Relaxed structures from a DFT study of acetylacetone (enol) adsorbed on β-Si3N4(0001) with 6.0 NH2 and 6.0 NH per nm²

They can include metastable forms and reference structures, such as a clean host or a free molecule. Learned potentials proposed many of the starting structures, and made any amorphous part.

A slab (C5H53N69O2Si45), relaxed in r2SCAN+rVV10 with the first 60 atoms held:
174
Lattice="13.1581 0 0 -6.5791 11.3953 0 0 0 30" pbc="T T F"
H 10.907 0.976 5
H 6.859 1.361 5
H 1.971 1.461 5
H 4.328 4.775 5
H 0.28 5.159 5
H 8.55 5.26 5
H -2.251 8.573 5
H 6.859 8.957 5
H 1.971 9.058 5
H 4.546 1.866 5.36
H -0.657 2.727 5.36
H 9.268 3.005 5.359
H -2.033 5.664 5.36
H 5.922 6.525 5.36
H 2.689 6.803 5.359
H 4.546 9.463 5.36
H -0.657 10.323 5.36
H -3.89 10.602 5.359
N 8.772 0 6.197
Si 10.487 0.212 6.197
Si 7.731 1.379 6.197
Si 1.52 2.207 6.197
N -0.203 2.392 6.197
N 4.609 2.426 6.197
N 8.752 2.779 6.197
N 2.193 3.798 6.197
Si 3.908 4.011 6.197
Si 1.152 5.177 6.197
Si 8.099 6.006 6.197
N -1.97 6.225 6.197
N 6.376 6.191 6.197
N 2.173 6.577 6.197
N -4.386 7.597 6.197
Si -2.672 7.809 6.197
Si 7.731 8.975 6.197
Si 1.52 9.804 6.197
N -0.203 9.989 6.197
N 4.609 10.023 6.197
N -4.406 10.375 6.197
N 4.386 0 7.649
N 10.985 1.02 7.649
N 1.97 1.372 7.649
N 6.782 1.406 7.649
Si 5.059 1.591 7.649
Si -1.152 2.42 7.649
Si 9.251 3.586 7.649
N -2.193 3.799 7.649
N 4.406 4.818 7.649
N 0.203 5.205 7.649
N 8.549 5.171 7.649
Si -1.52 5.389 7.649
Si 5.427 6.218 7.649
Si 2.672 7.384 7.649
N 4.386 7.597 7.649
N -2.173 8.617 7.649
N 1.97 8.969 7.649
N 6.782 9.003 7.649
Si 5.059 9.188 7.649
Si -1.152 10.017 7.649
Si -3.908 11.183 7.649
N 8.773 0.001 9.126
Si 10.493 0.2 9.102
Si 7.738 1.39 9.104
Si 1.506 2.212 9.089
N -0.219 2.39 9.096
N 4.614 2.412 9.101
N 8.759 2.794 9.096
N 2.191 3.798 9.126
Si 3.913 4.002 9.103
Si 1.158 5.192 9.104
Si 8.084 6.007 9.102
N -1.962 6.212 9.096
N 6.36 6.192 9.095
N 2.182 6.591 9.095
N -4.387 7.598 9.129
Si -2.666 7.796 9.101
Si 7.736 8.986 9.103
Si 1.508 9.806 9.101
N -0.218 9.988 9.093
N 4.619 10.011 9.095
N -4.398 10.389 9.096
N 1.961 1.373 10.545
N 10.99 1.003 10.556
N 6.797 1.411 10.559
Si 5.08 1.589 10.562
Si -1.171 2.408 10.554
Si 9.242 3.605 10.559
N 4.399 4.811 10.552
N 0.217 5.218 10.557
N 8.534 5.181 10.557
Si -1.501 5.388 10.56
Si 5.413 6.209 10.556
Si 2.666 7.401 10.559
N -2.174 8.604 10.554
N 1.957 8.976 10.552
N 6.796 9.027 10.56
Si 5.074 9.188 10.56
Si -1.157 10.001 10.556
Si -3.901 11.191 10.554
N -2.194 3.8 10.653
N 4.386 7.601 10.651
N -2.188 11.394 10.654
Si 1.533 2.26 11.947
N -0.159 2.411 11.94
N 4.571 2.474 11.931
N 8.739 2.734 11.94
N 6.423 6.22 11.934
N -2.013 6.258 11.938
N 2.158 6.538 11.943
N -0.154 10.003 11.937
N 4.57 10.057 11.943
Si 10.476 0.232 12.023
Si 7.723 1.363 12.028
Si 3.906 4.046 12.03
Si 1.132 5.177 12.037
Si 8.117 6.013 12.021
Si -2.68 7.825 12.019
Si 7.721 8.964 12.024
Si 1.543 9.803 12.018
N -4.402 10.339 11.957
N 2.196 3.809 12.159
N -4.386 7.606 12.18
N 2.195 11.394 12.17
H 9.487 2.701 12.632
H -0.488 3.111 12.607
H -2.41 5.626 12.631
H 2.905 6.499 12.637
H 6.071 6.877 12.628
H 4.149 9.424 12.622
H -3.613 10.224 12.599
H -0.495 10.679 12.618
H 4.539 1.935 12.787
H 1.617 0.37 13.377
N 10.892 1.142 13.428
N 4.313 4.955 13.43
N 0.16 5.063 13.435
N 8.677 5.187 13.431
N -2.253 8.743 13.42
N 6.727 8.901 13.432
N 2.109 8.983 13.428
N 6.769 1.244 13.451
N 1.892 1.351 13.469
H 11.854 1.384 13.609
H 8.355 4.241 13.578
H 5.289 5.15 13.593
H 1.791 8.039 13.595
H -1.274 8.942 13.568
H 6.038 9.625 13.57
H -0.531 5.757 13.663
H 2.863 1.418 13.842
H 6.092 1.911 13.786
H 7.208 0.772 14.227
H 0.481 4.51 14.222
H 10.407 0.886 14.275
H 1.43 1.866 14.266
H 3.852 4.646 14.279
H 8.633 5.728 14.283
H -2.701 8.443 14.274
H 7.205 8.666 14.29
H 2.102 9.532 14.276
O 4.092 1.955 14.882
O 1.198 3.01 15.406
H 6.282 3.291 15.706
C 4.238 2.687 15.896
C 1.88 3.605 16.284
C 5.652 2.781 16.442
H 0.813 5.44 16.48
H 6.054 1.774 16.564
C 3.259 3.461 16.553
C 1.121 4.611 17.125
H 5.716 3.316 17.388
H 3.622 4.044 17.389
H 0.209 4.146 17.502
H 1.702 5.011 17.953

A slab (C5H53N69O2Si45), relaxed in r2SCAN+rVV10 with the first 60 atoms held:
174
Lattice="13.1581 0 0 -6.5791 11.3953 0 0 0 30" pbc="T T F"
H 10.907 0.976 5
H 6.859 1.361 5
H 1.971 1.461 5
H 4.328 4.775 5
H 0.28 5.159 5
H 8.55 5.26 5
H -2.251 8.573 5
H 6.859 8.957 5
H 1.971 9.058 5
H 4.546 1.866 5.36
H -0.657 2.727 5.36
H 9.268 3.005 5.359
H -2.033 5.664 5.36
H 5.922 6.525 5.36
H 2.689 6.803 5.359
H 4.546 9.463 5.36
H -0.657 10.323 5.36
H -3.89 10.602 5.359
N 8.772 0 6.197
Si 10.487 0.212 6.197
Si 7.731 1.379 6.197
Si 1.52 2.207 6.197
N -0.203 2.392 6.197
N 4.609 2.426 6.197
N 8.752 2.779 6.197
N 2.193 3.798 6.197
Si 3.908 4.011 6.197
Si 1.152 5.177 6.197
Si 8.099 6.006 6.197
N -1.97 6.225 6.197
N 6.376 6.191 6.197
N 2.173 6.577 6.197
N -4.386 7.597 6.197
Si -2.672 7.809 6.197
Si 7.731 8.975 6.197
Si 1.52 9.804 6.197
N -0.203 9.989 6.197
N 4.609 10.023 6.197
N -4.406 10.375 6.197
N 4.386 0 7.649
N 10.985 1.02 7.649
N 1.97 1.372 7.649
N 6.782 1.406 7.649
Si 5.059 1.591 7.649
Si -1.152 2.42 7.649
Si 9.251 3.586 7.649
N -2.193 3.799 7.649
N 4.406 4.818 7.649
N 0.203 5.205 7.649
N 8.549 5.171 7.649
Si -1.52 5.389 7.649
Si 5.427 6.218 7.649
Si 2.672 7.384 7.649
N 4.386 7.597 7.649
N -2.173 8.617 7.649
N 1.97 8.969 7.649
N 6.782 9.003 7.649
Si 5.059 9.188 7.649
Si -1.152 10.017 7.649
Si -3.908 11.183 7.649
N 8.772 0 9.125
Si 10.492 0.201 9.105
Si 7.74 1.389 9.101
Si 1.505 2.211 9.09
N -0.22 2.388 9.099
N 4.611 2.414 9.098
N 8.758 2.795 9.096
N 2.19 3.798 9.123
Si 3.911 4.005 9.103
Si 1.158 5.193 9.104
Si 8.084 6.007 9.102
N -1.963 6.21 9.096
N 6.36 6.193 9.095
N 2.183 6.592 9.096
N -4.388 7.598 9.129
Si -2.666 7.795 9.1
Si 7.736 8.986 9.103
Si 1.509 9.805 9.102
N -0.216 9.986 9.093
N 4.619 10.012 9.096
N -4.397 10.387 9.094
N 1.964 1.373 10.544
Si 5.077 1.583 10.55
Si -3.9 11.192 10.549
N 10.979 1.005 10.559
N 6.795 1.41 10.555
Si -1.17 2.403 10.56
Si 9.245 3.607 10.557
N 4.401 4.811 10.554
N 0.218 5.22 10.557
N 8.533 5.181 10.557
Si -1.5 5.384 10.559
Si 5.414 6.21 10.558
Si 2.67 7.402 10.561
N -2.173 8.6 10.554
N 1.954 8.975 10.556
N 6.799 9.031 10.562
Si 5.075 9.193 10.562
Si -1.157 9.997 10.552
N -2.186 11.388 10.644
N -2.193 3.798 10.652
N 4.389 7.604 10.652
N -0.156 2.386 11.939
N 4.559 2.459 11.92
N 8.74 2.738 11.94
N 6.422 6.219 11.938
N -2.011 6.253 11.938
N 2.171 6.532 11.942
N -0.156 10.007 11.937
N 4.571 10.065 11.943
Si 10.477 0.239 12.037
Si 7.727 1.366 12.015
Si 1.533 2.259 11.953
Si 3.906 4.039 12.03
Si 1.136 5.174 12.033
Si 8.117 6.013 12.022
Si -2.679 7.817 12.017
Si 7.722 8.966 12.027
Si 1.542 9.803 12.022
N -4.383 10.333 11.958
N 2.197 3.809 12.142
N 8.764 0 12.172
N -4.385 7.606 12.179
H 9.502 2.681 12.617
H -2.398 5.621 12.637
H 2.91 6.496 12.644
H 6.069 6.874 12.635
H 4.177 9.431 12.638
H -3.576 10.181 12.569
H -0.527 10.646 12.636
H -0.515 2.989 12.678
H 4.668 1.92 12.767
H 1.859 0.337 13.272
N 6.739 1.341 13.449
N 0.156 5.079 13.434
N 8.684 5.191 13.431
N -2.247 8.735 13.421
N 6.73 8.91 13.435
N 2.1 8.983 13.431
N 10.842 1.142 13.452
N 1.913 1.346 13.466
N 4.332 4.88 13.461
H 8.387 4.236 13.571
H 5.307 5.102 13.597
H -0.496 5.822 13.631
H 1.793 8.037 13.601
H -1.262 8.897 13.577
H 6.075 9.665 13.584
H 11.772 1.351 13.8
H 6.355 2.227 13.752
H 2.799 1.594 13.897
H 7.201 0.901 14.235
H 10.238 0.923 14.232
H 1.193 1.645 14.224
H 3.922 4.433 14.283
H 0.59 4.725 14.278
H 8.627 5.725 14.287
H -2.701 8.424 14.269
H 7.22 8.68 14.287
H 2.124 9.53 14.28
O 0.029 2.002 15.109
O 2.762 3.165 15.362
H 10.948 3.342 15.561
C -0.172 2.9 15.98
C 2.162 3.85 16.219
H 3.272 5.677 16.241
C -1.609 3.048 16.427
C 0.781 3.765 16.536
H 11.175 2.079 16.766
C 2.973 4.903 16.954
H -1.739 3.783 17.219
H 3.889 4.446 17.334
H 0.417 4.451 17.29
H 2.433 5.373 17.774
